Relaxed structures: Pnma TiSi(110) on R3m GeTe(11-20)

2 cells of TiSi(110) on 3 of GeTe(11-20), with [1-10] along [1-102]; the film is strained by +4.1% and +0.6% in the plane and −0.9% along its normal. The learned potential PET-MAD placed the film on the substrate, for up to three pairs of terminations. DFT then relaxed up to 6 Å on each side of the interface, with the rest of the substrate held and the rest of the film rigid, and the same atoms of each slab alone.

The interface (33 Ge, 32 Si, 33 Te and 32 Ti atoms), relaxed in r2SCAN+rVV10:
130
Lattice="4.6005 6.0019 0 -8.358 6.0019 0 0 0 48" pbc="T T F"
Te -0.215 2.761 6.91
Te -4.253 8.762 6.91
Te 0.066 8.762 6.91
Ge -4.338 6.07 7.179
Ge -0.019 6.07 7.179
Ge 4.301 6.07 7.179
Ge -2.24 2.937 8.79
Ge 2.08 2.937 8.79
Ge -1.959 8.939 8.79
Te -6.555 5.783 8.983
Te -2.236 5.783 8.983
Te 2.084 5.783 8.983
Te -0.178 2.795 11.177
Te -4.216 8.796 11.177
Te 0.103 8.796 11.177
Ge -0.087 0.078 11.255
Ge -4.125 6.08 11.255
Ge 0.194 6.08 11.255
Ge -2.038 2.988 13.24
Ge 2.281 2.988 13.24
Te -6.506 5.795 13.24
Te -2.186 5.795 13.24
Te 2.133 5.795 13.24
Ge -1.757 8.99 13.24
Te -0.167 2.794 15.328
Ge -4.057 5.989 15.328
Ge 0.262 5.989 15.328
Ge 4.582 5.989 15.328
Te -4.206 8.796 15.328
Te 0.114 8.796 15.328
Ge -2.038 2.988 17.417
Ge 2.281 2.988 17.417
Te -6.506 5.795 17.417
Te -2.186 5.795 17.417
Te 2.133 5.795 17.417
Ge -1.757 8.99 17.417
Te -0.167 2.794 19.505
Ge -4.057 5.989 19.505
Ge 0.262 5.989 19.505
Ge 4.582 5.989 19.505
Te -4.206 8.796 19.505
Te 0.114 8.796 19.505
Ge -2.038 2.988 21.593
Ge 2.281 2.988 21.593
Te -6.506 5.795 21.593
Te -2.186 5.795 21.593
Te 2.133 5.795 21.593
Ge -1.757 8.99 21.593
Te -0.167 2.803 23.649
Ge 0.138 6 23.725
Ge 4.572 5.982 23.712
Te -4.192 8.81 23.69
Te 0.117 8.808 23.655
Ge -4.072 6.016 23.794
Ge 2.131 3.048 25.691
Ge -2.157 3.112 25.669
Te -6.445 5.812 25.709
Te 2.165 5.829 25.702
Ge -1.744 9.046 25.803
Te -2.168 5.836 25.877
Te -0.25 2.647 27.625
Te -4.192 8.989 27.642
Ge 0.279 6.124 27.808
Te 0.237 8.779 27.938
Ge 4.479 5.849 28.007
Ge -6.171 5.811 29.252
Ti -3.861 7.118 29.542
Ti 0.323 4.3 29.621
Si -2.216 5.063 29.733
Si -6.389 8.182 29.738
Si 2.043 6.095 29.946
Si -2.287 8.992 30.12
Ti -0.668 7.069 30.505
Ti -4.887 9.995 30.53
Ti -4.586 4.123 30.812
Ti -0.314 1.097 30.902
Si 1.692 8.081 31.194
Si -2.635 10.996 31.367
Si 1.076 3.102 31.708
Si -3.065 6.098 31.683
Ti -1.37 3.989 32.018
Ti -5.572 6.961 32.017
Ti 1.412 5.544 32.505
Ti -2.799 8.54 32.584
Si -1.039 6.402 32.933
Si -5.245 9.38 32.946
Si -1.582 1.472 33.152
Si -5.728 4.449 33.173
Ti 0.434 8.421 33.58
Ti -3.781 11.428 33.614
Ti 0.683 2.468 34.101
Ti -3.486 5.468 34.093
Si -1.916 3.435 34.464
Si -6.094 6.429 34.468
Si 2.145 4.519 34.784
Si -2.021 7.504 34.794
Ti -0.317 5.366 35.163
Ti -4.496 8.367 35.163
Ti 2.491 6.922 35.659
Ti -1.688 9.923 35.659
Si 0.021 7.777 36.05
Si -4.158 10.778 36.05
Si -0.508 2.833 36.329
Si -4.688 5.834 36.329
Ti -3.121 3.805 36.706
Ti -7.3 6.806 36.706
Ti 1.741 3.845 37.227
Ti -2.438 6.846 37.227
Si -0.845 4.795 37.621
Si -5.024 7.796 37.621
Si 3.173 5.887 37.855
Si -1.006 8.888 37.855
Ti 0.724 6.712 38.288
Ti -3.455 9.713 38.288
Ti -1.1 2.28 38.769
Ti -5.279 5.281 38.769
Si -3.578 3.149 39.112
Si -7.757 6.15 39.112
Si 0.476 4.159 39.635
Si -3.703 7.16 39.635
Ti -2.087 5.122 39.8
Ti -6.266 8.123 39.8
Ti 2.82 5.219 40.221
Ti -1.359 8.22 40.221
Si 0.177 6.157 40.845
Si -4.002 9.158 40.845
Si -0.189 1.163 41.098
Ti -2.766 2.019 41.13
Si -4.369 4.164 41.098
Ti -6.945 5.02 41.13

The strained slab of Pnma TiSi(110) alone (32 Si and 32 Ti atoms), relaxed in r2SCAN+rVV10:
64
Lattice="4.6005 6.0019 0 -8.358 6.0019 0 0 0 25.6" pbc="T T F"
Ti 0.303 4.206 7.061
Si -2.282 5.057 7.082
Ti -3.876 7.207 7.061
Si -6.461 8.058 7.082
Si 1.974 6.038 7.349
Si -2.205 9.039 7.349
Ti -0.687 6.978 7.961
Ti -4.866 9.979 7.961
Ti -0.357 1.08 8.377
Ti -4.536 4.082 8.377
Si 1.664 8.04 8.553
Si -2.515 11.041 8.553
Si 1.123 3.058 9.079
Si -3.056 6.059 9.079
Ti -1.351 3.933 9.386
Ti -5.53 6.934 9.386
Ti 1.399 5.497 9.914
Ti -2.78 8.498 9.914
Si -1.053 6.341 10.347
Si -5.232 9.342 10.347
Si -1.62 1.426 10.567
Si -5.799 4.427 10.567
Ti 0.397 8.389 10.971
Ti -3.782 11.39 10.971
Ti 0.665 2.426 11.476
Ti -3.514 5.427 11.476
Si -1.936 3.395 11.85
Si -6.115 6.396 11.85
Si 2.134 4.469 12.175
Si -2.045 7.47 12.175
Ti -0.335 5.319 12.552
Ti -4.514 8.32 12.552
Ti 2.474 6.875 13.048
Ti -1.705 9.876 13.048
Si 0.003 7.73 13.439
Si -4.176 10.731 13.439
Si -0.526 2.786 13.718
Si -4.705 5.787 13.718
Ti -3.139 3.759 14.095
Ti -7.318 6.759 14.095
Ti 1.723 3.799 14.616
Ti -2.456 6.8 14.616
Si -0.863 4.748 15.01
Si -5.042 7.749 15.01
Si 3.155 5.84 15.244
Si -1.024 8.841 15.244
Ti 0.706 6.665 15.677
Ti -3.473 9.666 15.677
Ti -1.118 2.233 16.157
Ti -5.297 5.234 16.157
Si -3.595 3.102 16.501
Si -7.774 6.103 16.501
Si 0.458 4.112 17.024
Si -3.721 7.113 17.024
Ti -2.105 5.075 17.188
Ti -6.284 8.076 17.188
Ti 2.802 5.172 17.61
Ti -1.377 8.173 17.61
Si 0.159 6.11 18.234
Si -4.02 9.111 18.234
Si -0.207 1.116 18.487
Si -4.386 4.117 18.487
Ti 1.816 7.974 18.519
Ti -2.363 10.975 18.519

The interface (33 Ge, 32 Si, 33 Te and 32 Ti atoms), relaxed in r2SCAN+rVV10:
130
Lattice="4.6005 6.0019 0 -8.358 6.0019 0 0 0 48" pbc="T T F"
Te -0.215 2.761 6.556
Te -4.253 8.762 6.556
Te 0.066 8.762 6.556
Ge -4.338 6.07 6.826
Ge -0.019 6.07 6.826
Ge 4.301 6.07 6.826
Ge -2.24 2.937 8.437
Ge 2.08 2.937 8.437
Ge -1.959 8.939 8.437
Te -6.555 5.783 8.63
Te -2.236 5.783 8.63
Te 2.084 5.783 8.63
Te -0.178 2.795 10.823
Te -4.216 8.796 10.823
Te 0.103 8.796 10.823
Ge -0.087 0.078 10.902
Ge -4.125 6.08 10.902
Ge 0.194 6.08 10.902
Ge -2.038 2.988 12.886
Ge 2.281 2.988 12.886
Te -6.506 5.795 12.886
Te -2.186 5.795 12.886
Te 2.133 5.795 12.886
Ge -1.757 8.99 12.886
Te -0.167 2.794 14.975
Ge -4.057 5.989 14.975
Ge 0.262 5.989 14.975
Ge 4.582 5.989 14.975
Te -4.206 8.796 14.975
Te 0.114 8.796 14.975
Ge -2.038 2.988 17.063
Ge 2.281 2.988 17.063
Te -6.506 5.795 17.063
Te -2.186 5.795 17.063
Te 2.133 5.795 17.063
Ge -1.757 8.99 17.063
Te -0.167 2.794 19.151
Ge -4.057 5.989 19.151
Ge 0.262 5.989 19.151
Ge 4.582 5.989 19.151
Te -4.206 8.796 19.151
Te 0.114 8.796 19.151
Ge -2.038 2.988 21.24
Ge 2.281 2.988 21.24
Te -6.506 5.795 21.24
Te -2.186 5.795 21.24
Te 2.133 5.795 21.24
Ge -1.757 8.99 21.24
Te -4.13 8.804 23.312
Te -0.205 2.825 23.358
Ge -4.254 5.986 23.415
Ge 0.292 5.965 23.374
Ge 4.449 6.016 23.44
Te 0.156 8.801 23.351
Ge -2.329 3.03 25.338
Ge 2.191 3.145 25.34
Te -6.523 5.851 25.405
Te 2.193 5.872 25.369
Ge -1.89 9.128 25.356
Te -2.31 5.791 25.451
Te -0.013 2.951 27.337
Ge -4.193 5.665 27.442
Te -4.26 9.037 27.429
Te 0.199 8.972 27.605
Ge 4.138 5.619 28.627
Ge 1.659 6.232 28.716
Si -6.592 8.172 29.144
Si -2.342 5.373 29.226
Ti -4.169 7.304 29.577
Ti 0.058 4.338 29.655
Ti -2.721 2.808 30.02
Ti -6.822 5.819 30.245
Si -4.405 4.887 30.391
Si -0.23 1.865 30.461
Si -3.851 9.836 30.619
Si 0.283 6.878 30.701
Ti 2.889 5.898 31.21
Ti -1.289 8.95 31.181
Ti 2.177 2.879 31.603
Ti -1.974 5.888 31.662
Si 0.624 4.925 32.048
Si -3.537 7.915 32
Si -3.447 3.827 32.314
Si -7.639 6.85 32.38
Ti -0.987 2.986 32.716
Ti -5.149 5.99 32.708
Ti 0.846 7.409 33.204
Ti -3.338 10.406 33.183
Si 3.296 6.563 33.62
Si -0.862 9.575 33.605
Si -0.771 5.495 33.894
Si -4.949 8.486 33.862
Ti 1.836 4.518 34.298
Ti -2.345 7.539 34.286
Ti -3.033 4.474 34.775
Ti -7.212 7.475 34.775
Si -0.429 3.51 35.178
Si -4.608 6.511 35.178
Si 0.096 8.427 35.465
Si -4.083 11.428 35.465
Ti -2.033 1.568 35.856
Ti -6.212 4.569 35.856
Ti -0.214 6.024 36.332
Ti -4.393 9.025 36.332
Si 2.241 5.186 36.726
Si -1.938 8.187 36.726
Si -1.844 4.133 37.003
Si -6.023 7.134 37.003
Ti 0.791 3.176 37.459
Ti -3.388 6.178 37.459
Ti -4.092 3.095 37.899
Ti -8.271 6.096 37.899
Si -1.502 2.159 38.256
Si -5.681 5.16 38.256
Si -0.956 7.053 38.575
Si -5.135 10.054 38.575
Ti 1.525 6.228 38.962
Ti -2.654 9.229 38.962
Ti -1.209 4.658 39.395
Ti -5.388 7.659 39.395
Si 1.314 3.777 40.046
Si -2.865 6.778 40.046
Si -2.73 2.794 40.296
Si -6.909 5.795 40.296
Ti -0.264 1.738 40.361
Ti -4.443 4.739 40.361
Ti -0.43 7.839 40.862
Ti -4.609 10.84 40.862
Si 2.017 6.765 41.459
Si -2.162 9.766 41.459

The strained slab of Pnma TiSi(110) alone (32 Si and 32 Ti atoms), relaxed in r2SCAN+rVV10:
64
Lattice="4.6005 6.0019 0 -8.358 6.0019 0 0 0 25.6" pbc="T T F"
Si -2.408 5.295 6.636
Si -6.587 8.296 6.636
Ti -0.008 4.321 7.218
Ti -4.187 7.322 7.218
Ti -2.605 2.851 7.739
Ti -6.784 5.852 7.739
Si -0.237 1.838 7.766
Si -4.416 4.839 7.766
Si 0.382 6.867 8.091
Si -3.797 9.867 8.091
Ti 2.944 5.942 8.72
Ti -1.235 8.943 8.72
Ti -1.936 5.905 9.111
Ti -6.115 8.906 9.111
Si 0.692 4.959 9.526
Si -3.487 7.96 9.526
Si -3.444 3.904 9.837
Si -7.623 6.905 9.837
Ti -0.955 3.032 10.184
Ti -5.134 6.033 10.184
Ti 0.877 7.457 10.676
Ti -3.302 10.458 10.676
Si 3.342 6.62 11.117
Si -0.837 9.621 11.117
Si -0.735 5.532 11.369
Si -4.914 8.533 11.369
Ti 1.88 4.574 11.78
Ti -2.299 7.575 11.78
Ti -2.991 4.515 12.266
Ti -7.17 7.516 12.266
Si -0.387 3.552 12.668
Si -4.566 6.553 12.668
Si 0.137 8.468 12.956
Si -4.042 11.469 12.956
Ti -1.991 1.609 13.347
Ti -6.17 4.61 13.347
Ti -0.172 6.065 13.822
Ti -4.351 9.066 13.822
Si 2.283 5.227 14.217
Si -1.896 8.228 14.217
Si -1.802 4.174 14.494
Si -5.981 7.175 14.494
Ti 0.833 3.218 14.949
Ti -3.346 6.219 14.949
Ti -4.05 3.136 15.39
Ti -8.229 6.138 15.39
Si -1.46 2.2 15.747
Si -5.639 5.201 15.747
Si -0.915 7.094 16.065
Si -5.094 10.095 16.065
Ti 1.567 6.269 16.452
Ti -2.612 9.27 16.452
Ti -1.167 4.699 16.886
Ti -5.346 7.7 16.886
Si 1.356 3.818 17.537
Si -2.823 6.819 17.537
Si -2.688 2.835 17.786
Si -6.867 5.836 17.786
Ti -0.222 1.779 17.851
Ti -4.401 4.78 17.851
Ti -0.388 7.88 18.353
Ti -4.567 10.881 18.353
Si 2.058 6.806 18.949
Si -2.121 9.807 18.949
